Relaxed structures from a DFT study of an adlayer of TiCp on N/Ti-terminated TiN(100)

They can include metastable forms and reference structures, such as a clean host or a free molecule. Learned potentials proposed many of the starting structures, and made any amorphous part.

A slab (C5H5N48Ti49), relaxed in rev-vdW-DF2 with the first 48 atoms held:
107
Lattice="10.7848 0 0 -4.148 9.9552 0 0 0 27.5" pbc="T T F"
N 0.01 0 6
Ti 2.084 0.415 6
N 4.158 0.83 6
Ti 6.232 1.244 6
N 8.306 1.659 6
Ti -0.405 2.074 6
N 1.669 2.489 6
Ti 3.743 2.904 6
N 5.817 3.318 6
Ti 7.891 3.733 6
N -0.82 4.148 6
Ti 1.254 4.563 6
N 3.328 4.978 6
Ti 5.402 5.392 6
N 7.476 5.807 6
Ti -1.234 6.222 6
N 0.84 6.637 6
Ti 2.914 7.052 6
N 4.988 7.466 6
Ti 7.062 7.881 6
N -1.649 8.296 6
Ti 0.425 8.711 6
N 2.499 9.126 6
Ti 4.573 9.54 6
Ti 0.01 0 8.115
N 2.084 0.415 8.115
Ti 4.158 0.83 8.115
N 6.232 1.244 8.115
Ti 8.306 1.659 8.115
N -0.405 2.074 8.115
Ti 1.669 2.489 8.115
N 3.743 2.904 8.115
Ti 5.817 3.318 8.115
N 7.891 3.733 8.115
Ti -0.82 4.148 8.115
N 1.254 4.563 8.115
Ti 3.328 4.978 8.115
N 5.402 5.392 8.115
Ti 7.476 5.807 8.115
N -1.234 6.222 8.115
Ti 0.84 6.637 8.115
N 2.914 7.052 8.115
Ti 4.988 7.466 8.115
N 7.062 7.881 8.115
Ti -1.649 8.296 8.115
N 0.425 8.711 8.115
Ti 2.499 9.126 8.115
N 4.573 9.54 8.115
Ti 2.105 0.416 10.214
N 8.314 1.653 10.214
Ti -0.399 2.078 10.2
N 1.669 2.489 10.235
Ti 3.739 2.901 10.202
N 5.808 3.324 10.217
Ti 1.233 4.563 10.216
N 3.314 4.987 10.232
Ti 5.404 5.397 10.201
Ti -1.244 6.208 10.224
N 0.834 6.641 10.241
Ti 2.906 7.07 10.214
N 4.988 7.466 10.235
Ti 7.069 7.861 10.215
N -1.643 8.292 10.241
Ti 0.434 8.725 10.224
Ti 4.571 9.534 10.201
N -4.123 9.945 10.231
N 4.168 0.838 10.261
Ti 6.246 1.267 10.305
Ti 7.876 3.711 10.303
N -0.83 4.14 10.259
N 7.473 5.794 10.261
N 2.502 9.138 10.261
Ti 8.492 1.538 12.231
Ti 1.671 2.491 12.225
Ti 5.643 3.438 12.23
Ti 3.268 5.017 12.223
Ti 0.823 6.647 12.234
Ti 4.988 7.465 12.225
Ti -1.632 8.284 12.235
Ti -4.075 9.913 12.219
Ti 4.127 0.824 12.264
Ti -0.794 4.158 12.259
Ti 7.471 5.836 12.263
Ti 2.501 9.095 12.261
N 2.104 0.411 12.386
N -0.357 2.051 12.374
N 3.697 2.928 12.369
N 1.236 4.566 12.387
N 5.362 5.426 12.368
N -1.244 6.207 12.404
N 2.903 7.068 12.386
N 7.073 7.864 12.387
N 0.434 8.725 12.403
N 4.613 9.505 12.373
N 6.274 1.31 12.535
N 7.85 3.67 12.524
Ti 7.085 2.467 14.061
H 9.124 0.688 15.506
H -1.146 3.337 15.626
C 8.402 1.47 15.725
C 8.677 2.866 15.824
H 6.509 0.324 16.117
C 7.03 1.279 16.075
C 7.483 3.53 16.195
C 6.458 2.557 16.341
H 7.36 4.604 16.32
H 5.429 2.754 16.631

A slab (C5H5N48Ti49, net moment 1.7 μB), relaxed in rev-vdW-DF2 with the first 48 atoms held:
107
Lattice="10.7848 0 0 -4.148 9.9552 0 0 0 27.5" pbc="T T F"
N 0.01 0 6
Ti 2.084 0.415 6
N 4.158 0.83 6
Ti 6.232 1.244 6
N 8.306 1.659 6
Ti -0.405 2.074 6
N 1.669 2.489 6
Ti 3.743 2.904 6
N 5.817 3.318 6
Ti 7.891 3.733 6
N -0.82 4.148 6
Ti 1.254 4.563 6
N 3.328 4.978 6
Ti 5.402 5.392 6
N 7.476 5.807 6
Ti -1.234 6.222 6
N 0.84 6.637 6
Ti 2.914 7.052 6
N 4.988 7.466 6
Ti 7.062 7.881 6
N -1.649 8.296 6
Ti 0.425 8.711 6
N 2.499 9.126 6
Ti 4.573 9.54 6
Ti 0.01 0 8.115
N 2.084 0.415 8.115
Ti 4.158 0.83 8.115
N 6.232 1.244 8.115
Ti 8.306 1.659 8.115
N -0.405 2.074 8.115
Ti 1.669 2.489 8.115
N 3.743 2.904 8.115
Ti 5.817 3.318 8.115
N 7.891 3.733 8.115
Ti -0.82 4.148 8.115
N 1.254 4.563 8.115
Ti 3.328 4.978 8.115
N 5.402 5.392 8.115
Ti 7.476 5.807 8.115
N -1.234 6.222 8.115
Ti 0.84 6.637 8.115
N 2.914 7.052 8.115
Ti 4.988 7.466 8.115
N 7.062 7.881 8.115
Ti -1.649 8.296 8.115
N 0.425 8.711 8.115
Ti 2.499 9.126 8.115
N 4.573 9.54 8.115
Ti 2.079 0.413 10.217
N 4.158 0.831 10.241
Ti 6.245 1.236 10.229
Ti -0.412 2.063 10.226
N 1.67 2.49 10.239
Ti 3.744 2.903 10.213
N 5.816 3.318 10.241
Ti 7.891 3.727 10.217
N -0.819 4.149 10.239
Ti 1.254 4.563 10.21
N 3.328 4.977 10.239
Ti 5.403 5.398 10.217
N 7.478 5.808 10.241
Ti -1.236 6.223 10.213
N 0.839 6.636 10.239
Ti 2.921 7.063 10.226
N 4.989 7.468 10.25
Ti 7.049 7.89 10.229
N -1.649 8.294 10.241
Ti 0.43 8.713 10.217
N -4.139 9.954 10.25
N 8.305 1.658 10.25
N 2.499 9.127 10.25
Ti 4.573 9.54 10.306
Ti 4.152 0.843 12.234
Ti 1.67 2.504 12.232
Ti 5.803 3.319 12.234
Ti -0.806 4.154 12.232
Ti 3.315 4.971 12.232
Ti 7.491 5.806 12.234
Ti 0.839 6.622 12.232
Ti -1.643 8.283 12.234
Ti 0.087 0.016 12.28
Ti 8.291 1.736 12.281
Ti 5.003 7.39 12.28
Ti 2.423 9.11 12.281
N 2.091 0.418 12.392
N 6.211 1.258 12.379
N -0.39 2.096 12.377
N 3.742 2.905 12.382
N 7.891 3.741 12.392
N 1.254 4.563 12.385
N 5.403 5.385 12.392
N -1.233 6.221 12.382
N 2.899 7.03 12.378
N 7.083 7.867 12.379
N 0.418 8.708 12.392
N 4.573 9.541 12.381
Ti 4.581 9.532 14.301
H 4.719 7.191 16.252
C 4.66 8.276 16.286
H 2.449 8.665 16.308
H 6.815 8.895 16.325
C 3.465 9.052 16.316
C 5.763 9.173 16.338
C 7.985 0.468 16.388
C 9.401 0.539 16.401
H 7.304 1.315 16.417
H 9.994 1.451 16.429

A slab (C5H5N48Ti49), relaxed in rev-vdW-DF2 with the first 48 atoms held:
107
Lattice="10.7848 0 0 -4.148 9.9552 0 0 0 27.5" pbc="T T F"
N 0.01 0 6
Ti 2.084 0.415 6
N 4.158 0.83 6
Ti 6.232 1.244 6
N 8.306 1.659 6
Ti -0.405 2.074 6
N 1.669 2.489 6
Ti 3.743 2.904 6
N 5.817 3.318 6
Ti 7.891 3.733 6
N -0.82 4.148 6
Ti 1.254 4.563 6
N 3.328 4.978 6
Ti 5.402 5.392 6
N 7.476 5.807 6
Ti -1.234 6.222 6
N 0.84 6.637 6
Ti 2.914 7.052 6
N 4.988 7.466 6
Ti 7.062 7.881 6
N -1.649 8.296 6
Ti 0.425 8.711 6
N 2.499 9.126 6
Ti 4.573 9.54 6
Ti 0.01 0 8.115
N 2.084 0.415 8.115
Ti 4.158 0.83 8.115
N 6.232 1.244 8.115
Ti 8.306 1.659 8.115
N -0.405 2.074 8.115
Ti 1.669 2.489 8.115
N 3.743 2.904 8.115
Ti 5.817 3.318 8.115
N 7.891 3.733 8.115
Ti -0.82 4.148 8.115
N 1.254 4.563 8.115
Ti 3.328 4.978 8.115
N 5.402 5.392 8.115
Ti 7.476 5.807 8.115
N -1.234 6.222 8.115
Ti 0.84 6.637 8.115
N 2.914 7.052 8.115
Ti 4.988 7.466 8.115
N 7.062 7.881 8.115
Ti -1.649 8.296 8.115
N 0.425 8.711 8.115
Ti 2.499 9.126 8.115
N 4.573 9.54 8.115
Ti 2.075 0.4 10.225
N 4.152 0.834 10.241
Ti 6.225 1.264 10.214
N 8.307 1.659 10.235
Ti -0.396 2.054 10.216
N 1.676 2.485 10.241
Ti 3.753 2.918 10.224
Ti 7.89 3.728 10.202
N -0.805 4.138 10.232
Ti 1.275 4.564 10.214
N 7.485 5.801 10.216
Ti -1.23 6.225 10.2
N 0.839 6.637 10.235
Ti 2.909 7.048 10.201
N 4.979 7.471 10.214
Ti 0.403 8.711 10.215
N 2.483 9.136 10.232
Ti 4.574 9.547 10.199
N 5.822 3.331 10.262
N 3.338 4.986 10.262
Ti 5.418 5.414 10.307
Ti 7.046 7.858 10.303
N -1.66 8.287 10.259
N -4.142 9.942 10.258
Ti 4.141 0.841 12.235
Ti 8.308 1.661 12.225
Ti 1.686 2.477 12.234
Ti -0.758 4.106 12.222
Ti 7.662 5.692 12.232
Ti 0.839 6.638 12.225
Ti 4.806 7.596 12.231
Ti 2.435 9.167 12.221
Ti 0.01 0.025 12.259
Ti 5.824 3.287 12.265
Ti 3.297 4.97 12.264
Ti -1.623 8.303 12.261
N 2.074 0.399 12.406
N 6.22 1.262 12.386
N -0.394 2.058 12.387
N 3.753 2.917 12.402
N 7.933 3.699 12.37
N 1.275 4.559 12.386
N -1.187 6.199 12.372
N 2.866 7.077 12.372
N 0.405 8.714 12.387
N 4.533 9.576 12.374
N 5.447 5.458 12.537
N 7.017 7.816 12.515
Ti 6.207 6.631 14.059
H 6.396 9.36 15.584
C 6.334 8.296 15.809
C 5.132 7.544 15.936
H -2.3 7.69 15.942
H 4.121 7.938 15.879
C 7.432 7.421 16.001
C 5.5 6.197 16.24
C 6.924 6.12 16.256
H 4.813 5.371 16.414
H 7.518 5.231 16.455

A slab (C5H5N48Ti49), relaxed in rev-vdW-DF2 with the first 48 atoms held:
107
Lattice="10.7848 0 0 -4.148 9.9552 0 0 0 27.5" pbc="T T F"
N 0.01 0 6
Ti 2.084 0.415 6
N 4.158 0.83 6
Ti 6.232 1.244 6
N 8.306 1.659 6
Ti -0.405 2.074 6
N 1.669 2.489 6
Ti 3.743 2.904 6
N 5.817 3.318 6
Ti 7.891 3.733 6
N -0.82 4.148 6
Ti 1.254 4.563 6
N 3.328 4.978 6
Ti 5.402 5.392 6
N 7.476 5.807 6
Ti -1.234 6.222 6
N 0.84 6.637 6
Ti 2.914 7.052 6
N 4.988 7.466 6
Ti 7.062 7.881 6
N -1.649 8.296 6
Ti 0.425 8.711 6
N 2.499 9.126 6
Ti 4.573 9.54 6
Ti 0.01 0 8.115
N 2.084 0.415 8.115
Ti 4.158 0.83 8.115
N 6.232 1.244 8.115
Ti 8.306 1.659 8.115
N -0.405 2.074 8.115
Ti 1.669 2.489 8.115
N 3.743 2.904 8.115
Ti 5.817 3.318 8.115
N 7.891 3.733 8.115
Ti -0.82 4.148 8.115
N 1.254 4.563 8.115
Ti 3.328 4.978 8.115
N 5.402 5.392 8.115
Ti 7.476 5.807 8.115
N -1.234 6.222 8.115
Ti 0.84 6.637 8.115
N 2.914 7.052 8.115
Ti 4.988 7.466 8.115
N 7.062 7.881 8.115
Ti -1.649 8.296 8.115
N 0.425 8.711 8.115
Ti 2.499 9.126 8.115
N 4.573 9.54 8.115
N 10.779 0.01 10.232
Ti 2.085 0.42 10.2
Ti 6.222 1.23 10.225
N 8.3 1.664 10.241
Ti -0.412 2.093 10.214
N 1.67 2.489 10.235
Ti 3.752 2.883 10.215
N 5.823 3.315 10.241
Ti 7.901 3.747 10.224
Ti 1.253 4.557 10.201
N 3.343 4.967 10.232
Ti 5.423 5.394 10.214
N 0.848 6.63 10.214
Ti 2.919 7.055 10.199
N 4.987 7.467 10.235
Ti 7.057 7.878 10.202
N -1.659 8.302 10.216
Ti 4.551 9.541 10.216
N 4.154 0.816 10.259
N -0.816 4.161 10.262
N 7.486 5.816 10.262
Ti -1.22 6.244 10.307
Ti 0.409 8.688 10.303
N 2.488 9.117 10.258
Ti 10.732 0.041 12.222
Ti 8.289 1.67 12.234
Ti 1.67 2.489 12.225
Ti 5.834 3.307 12.235
Ti 3.391 4.935 12.221
Ti 1.028 6.52 12.231
Ti 4.988 7.469 12.225
Ti -1.828 8.424 12.232
Ti 4.155 0.857 12.261
Ti -0.815 4.117 12.264
Ti 7.445 5.801 12.265
Ti 2.522 9.135 12.259
N 2.044 0.45 12.372
N 6.221 1.229 12.405
N -0.417 2.091 12.386
N 3.754 2.887 12.387
N 7.9 3.747 12.402
N 1.296 4.529 12.371
N 5.423 5.388 12.386
N 2.961 7.029 12.373
N 7.014 7.906 12.37
N 4.553 9.544 12.387
N -1.191 6.289 12.539
N 0.381 8.645 12.513
Ti -0.405 7.446 14.06
H 1.994 8.727 15.615
C 1.032 8.264 15.828
H 3.783 0.057 15.874
H 1.559 6.089 15.973
C 0.802 6.868 15.989
C -0.205 8.94 15.968
C -1.214 7.972 16.224
C -0.589 6.692 16.261
H -2.268 8.18 16.388
H -1.088 5.743 16.451

A slab (C5H5N48Ti49, net moment 1.7 μB), relaxed in rev-vdW-DF2 with the first 48 atoms held:
107
Lattice="10.7848 0 0 -4.148 9.9552 0 0 0 27.5" pbc="T T F"
N 0.01 0 6
Ti 2.084 0.415 6
N 4.158 0.83 6
Ti 6.232 1.244 6
N 8.306 1.659 6
Ti -0.405 2.074 6
N 1.669 2.489 6
Ti 3.743 2.904 6
N 5.817 3.318 6
Ti 7.891 3.733 6
N -0.82 4.148 6
Ti 1.254 4.563 6
N 3.328 4.978 6
Ti 5.402 5.392 6
N 7.476 5.807 6
Ti -1.234 6.222 6
N 0.84 6.637 6
Ti 2.914 7.052 6
N 4.988 7.466 6
Ti 7.062 7.881 6
N -1.649 8.296 6
Ti 0.425 8.711 6
N 2.499 9.126 6
Ti 4.573 9.54 6
Ti 0.01 0 8.115
N 2.084 0.415 8.115
Ti 4.158 0.83 8.115
N 6.232 1.244 8.115
Ti 8.306 1.659 8.115
N -0.405 2.074 8.115
Ti 1.669 2.489 8.115
N 3.743 2.904 8.115
Ti 5.817 3.318 8.115
N 7.891 3.733 8.115
Ti -0.82 4.148 8.115
N 1.254 4.563 8.115
Ti 3.328 4.978 8.115
N 5.402 5.392 8.115
Ti 7.476 5.807 8.115
N -1.234 6.222 8.115
Ti 0.84 6.637 8.115
N 2.914 7.052 8.115
Ti 4.988 7.466 8.115
N 7.062 7.881 8.115
Ti -1.649 8.296 8.115
N 0.425 8.711 8.115
Ti 2.499 9.126 8.115
N 4.573 9.54 8.115
Ti 2.071 0.423 10.229
N 4.158 0.828 10.241
Ti 6.237 1.246 10.217
N 1.668 2.487 10.25
Ti 3.738 2.901 10.217
N 5.817 3.32 10.241
Ti 7.904 3.724 10.229
N -0.821 4.147 10.25
Ti 1.247 4.552 10.227
N 3.329 4.979 10.239
Ti 5.404 5.391 10.213
N 7.475 5.806 10.241
Ti -1.235 6.216 10.217
N 0.84 6.638 10.239
Ti 2.914 7.052 10.21
N 4.987 7.466 10.239
Ti 7.061 7.887 10.217
N -1.648 8.297 10.241
Ti 0.423 8.712 10.213
N 2.498 9.124 10.239
Ti 4.58 9.551 10.226
N 0.011 0.001 10.25
N 8.306 1.661 10.25
Ti -0.405 2.074 10.306
Ti 4.164 0.816 12.234
Ti 5.81 3.332 12.234
Ti 3.329 4.992 12.232
Ti 7.461 5.808 12.234
Ti 0.853 6.643 12.232
Ti 4.974 7.46 12.232
Ti -1.634 8.295 12.234
Ti 2.498 9.111 12.232
Ti 8.229 1.643 12.281
Ti 1.745 2.504 12.28
Ti -0.835 4.225 12.28
Ti 6.662 9.878 12.281
N 2.105 0.401 12.379
N 6.225 1.242 12.392
N -0.406 2.074 12.38
N 3.75 2.906 12.392
N 7.87 3.747 12.379
N 1.269 4.585 12.378
N 5.401 5.393 12.382
N -1.235 6.23 12.392
N 2.913 7.051 12.386
N 7.061 7.874 12.392
N 0.426 8.71 12.382
N 4.558 9.518 12.377
Ti -0.401 2.083 14.3
C 0.782 2.504 16.286
H 1.816 2.839 16.254
C -0.372 3.341 16.29
H -0.376 4.428 16.258
H 0.978 0.272 16.375
C 0.341 1.153 16.363
C 9.708 1.156 16.415
C 9.267 2.503 16.37
H 8.231 2.835 16.382
H 9.069 0.277 16.457

A slab (C10H10N48Ti50), relaxed in rev-vdW-DF2 with the first 48 atoms held:
118
Lattice="10.7848 0 0 -4.148 9.9552 0 0 0 27.5" pbc="T T F"
N 0.01 0 6
Ti 2.084 0.415 6
N 4.158 0.83 6
Ti 6.232 1.244 6
N 8.306 1.659 6
Ti -0.405 2.074 6
N 1.669 2.489 6
Ti 3.743 2.904 6
N 5.817 3.318 6
Ti 7.891 3.733 6
N -0.82 4.148 6
Ti 1.254 4.563 6
N 3.328 4.978 6
Ti 5.402 5.392 6
N 7.476 5.807 6
Ti -1.234 6.222 6
N 0.84 6.637 6
Ti 2.914 7.052 6
N 4.988 7.466 6
Ti 7.062 7.881 6
N -1.649 8.296 6
Ti 0.425 8.711 6
N 2.499 9.126 6
Ti 4.573 9.54 6
Ti 0.01 0 8.115
N 2.084 0.415 8.115
Ti 4.158 0.83 8.115
N 6.232 1.244 8.115
Ti 8.306 1.659 8.115
N -0.405 2.074 8.115
Ti 1.669 2.489 8.115
N 3.743 2.904 8.115
Ti 5.817 3.318 8.115
N 7.891 3.733 8.115
Ti -0.82 4.148 8.115
N 1.254 4.563 8.115
Ti 3.328 4.978 8.115
N 5.402 5.392 8.115
Ti 7.476 5.807 8.115
N -1.234 6.222 8.115
Ti 0.84 6.637 8.115
N 2.914 7.052 8.115
Ti 4.988 7.466 8.115
N 7.062 7.881 8.115
Ti -1.649 8.296 8.115
N 0.425 8.711 8.115
Ti 2.499 9.126 8.115
N 4.573 9.54 8.115
N 0.013 0.002 10.236
Ti 2.103 0.405 10.22
N 4.158 0.825 10.248
Ti 6.222 1.23 10.219
N 8.306 1.661 10.234
Ti -0.404 2.072 10.202
N 1.668 2.487 10.233
Ti 3.743 2.904 10.229
N 5.819 3.32 10.233
Ti 7.891 3.735 10.202
N -0.82 4.146 10.234
Ti 1.264 4.578 10.219
N 3.328 4.982 10.248
Ti 5.383 5.402 10.22
N 7.474 5.805 10.236
Ti -1.226 6.233 10.217
N 0.84 6.637 10.245
Ti 7.062 7.881 10.217
N 2.499 9.125 10.244
Ti 4.564 9.53 10.217
Ti 2.902 7.06 10.318
N 4.985 7.465 10.252
N -1.647 8.297 10.252
Ti 0.436 8.702 10.317
Ti 0.002 0.021 12.227
Ti 8.325 1.683 12.224
Ti 1.639 2.484 12.216
Ti 5.847 3.323 12.216
Ti -0.839 4.124 12.224
Ti 7.484 5.786 12.227
Ti 4.135 0.889 12.287
Ti 3.351 4.918 12.287
Ti 0.767 6.537 12.308
Ti 5.061 7.469 12.276
Ti -1.723 8.293 12.276
Ti 2.572 9.225 12.308
N 2.067 0.422 12.367
N 6.248 1.272 12.374
N -0.406 2.074 12.38
N 3.743 2.903 12.371
N 7.893 3.733 12.38
N 1.238 4.535 12.374
N 5.42 5.385 12.367
N -1.252 6.2 12.391
N 2.914 7.052 12.386
N 7.062 7.881 12.399
N 0.425 8.711 12.385
N 4.59 9.563 12.391
Ti 2.797 7.161 14.331
Ti 0.543 8.603 14.331
H 3.709 1.656 14.476
H 3.758 4.144 14.473
C 4.008 0.786 15.071
C 3.471 5.019 15.067
H 6.191 1.153 15.423
H 1.289 4.667 15.44
H 5.446 6.039 15.41
H -2.103 9.705 15.431
C 5.295 0.577 15.643
C 4.381 5.977 15.621
C -1.037 9.776 15.633
C 2.19 5.238 15.65
C 3.651 6.771 16.541
C -0.293 8.988 16.547
C 1.054 9.447 16.546
C 2.3 6.323 16.553
H 4.053 7.602 17.119
H -0.685 8.155 17.128
H 1.496 6.713 17.169
H 1.867 9.062 17.155

A slab (C10H10N48Ti50), relaxed in rev-vdW-DF2 with the first 48 atoms held:
118
Lattice="10.7848 0 0 -4.148 9.9552 0 0 0 27.5" pbc="T T F"
N 0.01 0 6
Ti 2.084 0.415 6
N 4.158 0.83 6
Ti 6.232 1.244 6
N 8.306 1.659 6
Ti -0.405 2.074 6
N 1.669 2.489 6
Ti 3.743 2.904 6
N 5.817 3.318 6
Ti 7.891 3.733 6
N -0.82 4.148 6
Ti 1.254 4.563 6
N 3.328 4.978 6
Ti 5.402 5.392 6
N 7.476 5.807 6
Ti -1.234 6.222 6
N 0.84 6.637 6
Ti 2.914 7.052 6
N 4.988 7.466 6
Ti 7.062 7.881 6
N -1.649 8.296 6
Ti 0.425 8.711 6
N 2.499 9.126 6
Ti 4.573 9.54 6
Ti 0.01 0 8.115
N 2.084 0.415 8.115
Ti 4.158 0.83 8.115
N 6.232 1.244 8.115
Ti 8.306 1.659 8.115
N -0.405 2.074 8.115
Ti 1.669 2.489 8.115
N 3.743 2.904 8.115
Ti 5.817 3.318 8.115
N 7.891 3.733 8.115
Ti -0.82 4.148 8.115
N 1.254 4.563 8.115
Ti 3.328 4.978 8.115
N 5.402 5.392 8.115
Ti 7.476 5.807 8.115
N -1.234 6.222 8.115
Ti 0.84 6.637 8.115
N 2.914 7.052 8.115
Ti 4.988 7.466 8.115
N 7.062 7.881 8.115
Ti -1.649 8.296 8.115
N 0.425 8.711 8.115
Ti 2.499 9.126 8.115
N 4.573 9.54 8.115
N 0.013 0.002 10.236
Ti 2.103 0.405 10.22
N 4.158 0.825 10.248
Ti 6.222 1.23 10.218
N 8.306 1.661 10.234
Ti -0.404 2.072 10.201
N 1.668 2.487 10.233
Ti 3.743 2.904 10.23
N 5.818 3.321 10.233
Ti 7.89 3.735 10.202
N -0.82 4.147 10.233
Ti 1.264 4.578 10.218
N 3.328 4.982 10.249
Ti 5.383 5.403 10.22
N 7.474 5.805 10.236
Ti -1.226 6.233 10.217
N 0.84 6.637 10.245
Ti 7.061 7.881 10.217
N 2.499 9.125 10.244
Ti 4.564 9.529 10.217
Ti 2.902 7.06 10.317
N 4.985 7.465 10.252
N -1.647 8.297 10.252
Ti 0.436 8.703 10.318
Ti 0.002 0.021 12.227
Ti 8.325 1.684 12.223
Ti 1.639 2.484 12.216
Ti 5.847 3.324 12.216
Ti -0.839 4.124 12.223
Ti 7.484 5.786 12.227
Ti 4.136 0.89 12.287
Ti 3.351 4.918 12.287
Ti 0.767 6.538 12.307
Ti 5.061 7.468 12.277
Ti -1.723 8.294 12.276
Ti 2.571 9.225 12.308
N 2.066 0.422 12.367
N 6.248 1.272 12.374
N -0.406 2.074 12.38
N 3.743 2.904 12.372
N 7.892 3.734 12.38
N 1.238 4.535 12.374
N 5.42 5.385 12.368
N -1.252 6.2 12.391
N 2.913 7.052 12.386
N 7.061 7.881 12.399
N 0.425 8.711 12.386
N 4.59 9.562 12.391
Ti 2.796 7.161 14.332
Ti 0.544 8.601 14.332
H 3.733 1.661 14.466
H 3.761 4.151 14.481
C 4.022 0.789 15.064
C 3.464 5.021 15.076
H 6.207 1.141 15.424
H 1.275 4.667 15.415
H -2.099 9.723 15.422
H 5.43 6.047 15.451
C 5.306 0.573 15.642
C 2.173 5.236 15.639
C 4.362 5.981 15.646
C -1.033 9.788 15.627
C 2.266 6.32 16.545
C -0.297 8.998 16.547
C 1.053 9.447 16.549
C 3.615 6.771 16.556
H 1.451 6.709 17.148
H 4.007 7.602 17.141
H -0.697 8.171 17.13
H 1.861 9.059 17.162

A slab (C10H10N48Ti50), relaxed in rev-vdW-DF2 with the first 48 atoms held:
118
Lattice="10.7848 0 0 -4.148 9.9552 0 0 0 27.5" pbc="T T F"
N 0.01 0 6
Ti 2.084 0.415 6
N 4.158 0.83 6
Ti 6.232 1.244 6
N 8.306 1.659 6
Ti -0.405 2.074 6
N 1.669 2.489 6
Ti 3.743 2.904 6
N 5.817 3.318 6
Ti 7.891 3.733 6
N -0.82 4.148 6
Ti 1.254 4.563 6
N 3.328 4.978 6
Ti 5.402 5.392 6
N 7.476 5.807 6
Ti -1.234 6.222 6
N 0.84 6.637 6
Ti 2.914 7.052 6
N 4.988 7.466 6
Ti 7.062 7.881 6
N -1.649 8.296 6
Ti 0.425 8.711 6
N 2.499 9.126 6
Ti 4.573 9.54 6
Ti 0.01 0 8.115
N 2.084 0.415 8.115
Ti 4.158 0.83 8.115
N 6.232 1.244 8.115
Ti 8.306 1.659 8.115
N -0.405 2.074 8.115
Ti 1.669 2.489 8.115
N 3.743 2.904 8.115
Ti 5.817 3.318 8.115
N 7.891 3.733 8.115
Ti -0.82 4.148 8.115
N 1.254 4.563 8.115
Ti 3.328 4.978 8.115
N 5.402 5.392 8.115
Ti 7.476 5.807 8.115
N -1.234 6.222 8.115
Ti 0.84 6.637 8.115
N 2.914 7.052 8.115
Ti 4.988 7.466 8.115
N 7.062 7.881 8.115
Ti -1.649 8.296 8.115
N 0.425 8.711 8.115
Ti 2.499 9.126 8.115
N 4.573 9.54 8.115
N 0.008 0.003 10.238
Ti 2.102 0.407 10.221
N 4.157 0.824 10.247
Ti 6.217 1.229 10.214
N 8.304 1.659 10.233
Ti -0.403 2.091 10.215
N 1.669 2.489 10.236
Ti 3.741 2.887 10.215
N 5.819 3.319 10.233
Ti 7.906 3.748 10.214
N -0.818 4.154 10.247
Ti 1.236 4.57 10.221
N 3.33 4.975 10.238
Ti 5.411 5.401 10.209
N 0.844 6.636 10.244
Ti 2.903 7.064 10.217
N 4.988 7.466 10.236
Ti 7.072 7.869 10.217
N -1.654 8.297 10.244
Ti 4.564 9.532 10.209
N 7.48 5.809 10.252
Ti -1.228 6.228 10.316
Ti 0.419 8.705 10.316
N 2.495 9.123 10.252
Ti 10.764 0.017 12.225
Ti 8.294 1.664 12.215
Ti 1.669 2.489 12.22
Ti 5.829 3.314 12.215
Ti 3.359 4.961 12.225
Ti 4.988 7.466 12.231
Ti 4.16 0.892 12.289
Ti -0.821 4.085 12.289
Ti 7.408 5.779 12.273
Ti 0.945 6.576 12.308
Ti -1.755 8.357 12.308
Ti 2.567 9.153 12.273
N 2.061 0.431 12.375
N 6.244 1.258 12.369
N -0.407 2.064 12.373
N 3.746 2.913 12.373
N 7.879 3.72 12.369
N 1.278 4.547 12.375
N 5.401 5.389 12.388
N -1.236 6.221 12.386
N 2.936 7.04 12.391
N 7.039 7.893 12.391
N 0.426 8.712 12.386
N 4.574 9.544 12.388
Ti -1.161 6.367 14.332
Ti 0.351 8.566 14.332
H 4.204 1.767 14.467
H -0.864 3.211 14.467
C 4.282 0.849 15.06
C -0.943 4.129 15.06
H 2.134 0.322 15.429
H 6.497 0.679 15.414
H 7.626 4.297 15.412
H 1.204 4.658 15.432
C 3.185 0.148 15.642
C 5.491 0.323 15.621
C 8.632 4.654 15.62
C 0.152 4.831 15.643
C -1.789 5.668 16.542
C -0.442 9.15 16.549
C 0.977 9.264 16.542
C -0.37 5.783 16.55
H -2.483 6.273 17.123
H 1.67 8.658 17.124
H 0.219 6.453 17.17
H -1.032 8.48 17.167
